Relaxed crystal structures

Co3AsO6 (R3), relaxed in r2SCAN+U:
{"group": "R3", "cell": {"a": 4.919, "c": 13.776}, "sites": [["Co", "3a", 0, 0, 0.362], ["Co", "3a", 0, 0, 0.6373], ["Co", "3a", 0, 0, 0.8388], ["As", "3a", 0, 0, 0.1582], ["O", "9b", 0.309, 0.0196, 0.2406], ["O", "9b", 0.671, 0.9655, 0.7564]]}

CoAsO4 (P312), relaxed in r2SCAN+U:
{"group": "P312", "cell": {"a": 4.783, "c": 8.833}, "sites": [["Co", "2g", 0, 0, 0.241], ["Co", "1c", "1/3", "2/3", 0], ["As", "1e", "2/3", "1/3", 0], ["As", "1d", "1/3", "2/3", 0.5], ["As", "1f", "2/3", "1/3", 0.5], ["O", "6l", 0.3568, 0.0045, 0.1125], ["O", "6l", 0.6376, 0, 0.386]]}

Co4O3(AsO4)2 (P-1), relaxed in r2SCAN+U:
{"group": "P-1", "cell": {"a": 6.242, "b": 6.509, "c": 4.942, "alpha": 106.19, "beta": 96.33, "gamma": 109.65}, "sites": [["Co", "2i", 0.7604, 0.0453, 0.1093], ["Co", "2i", 0.3723, 0.7601, 0.3383], ["As", "2i", 0.1922, 0.3986, 0.6654], ["O", "1a", 0, 0, 0], ["O", "2i", 0.4778, 0.0469, 0.2698], ["O", "2i", 0.2735, 0.4649, 0.38], ["O", "2i", 0.9077, 0.2043, 0.5503], ["O", "2i", 0.3518, 0.2625, 0.7848], ["O", "2i", 0.2105, 0.6385, 0.9351]]}

Co5O4(AsO4)2 (P-1), relaxed in r2SCAN+U:
{"group": "P-1", "cell": {"a": 5.965, "b": 6.291, "c": 6.547, "alpha": 94.31, "beta": 114.38, "gamma": 105.18}, "sites": [["Co", "1a", 0, 0, 0], ["Co", "2i", 0.4932, 0.3264, 0.3251], ["Co", "2i", 0.0058, 0.6686, 0.6637], ["As", "2i", 0.5462, 0.8325, 0.1997], ["O", "2i", 0.1579, 0.3111, 0.1542], ["O", "2i", 0.833, 0.3583, 0.5207], ["O", "2i", 0.374, 0.9886, 0.2484], ["O", "2i", 0.6057, 0.6654, 0.4006], ["O", "2i", 0.3803, 0.6727, 0.9327], ["O", "2i", 0.8467, 0.9972, 0.2443]]}
